Relaxed structures from a DFT study of a free-standing 0.76 nm thick (110) film of Cu (Fm-3m); 6 atomic layers

They can include metastable forms, forms that only their symmetry keeps from distorting, and reference structures, such as a clean host or a free molecule. Many lattices were held, and may come from another functional.

A film (6 Cu atoms), relaxed in PBEsol:
6
Lattice="2.5284 0 0 0 3.5756 0 0 0 21.3" pbc="T T F"
Cu 1.264 1.788 7.597
Cu 0 0 8.722
Cu 1.264 1.788 10.042
Cu 0 0 11.258
Cu 1.264 1.788 12.578
Cu 0 0 13.703

A film (6 Cu atoms), relaxed in r2SCAN:
6
Lattice="2.5284 0 0 0 3.5756 0 0 0 21.3" pbc="T T F"
Cu 1.264 1.788 7.569
Cu 0 0 8.706
Cu 1.264 1.788 10.032
Cu 0 0 11.268
Cu 1.264 1.788 12.594
Cu 0 0 13.731
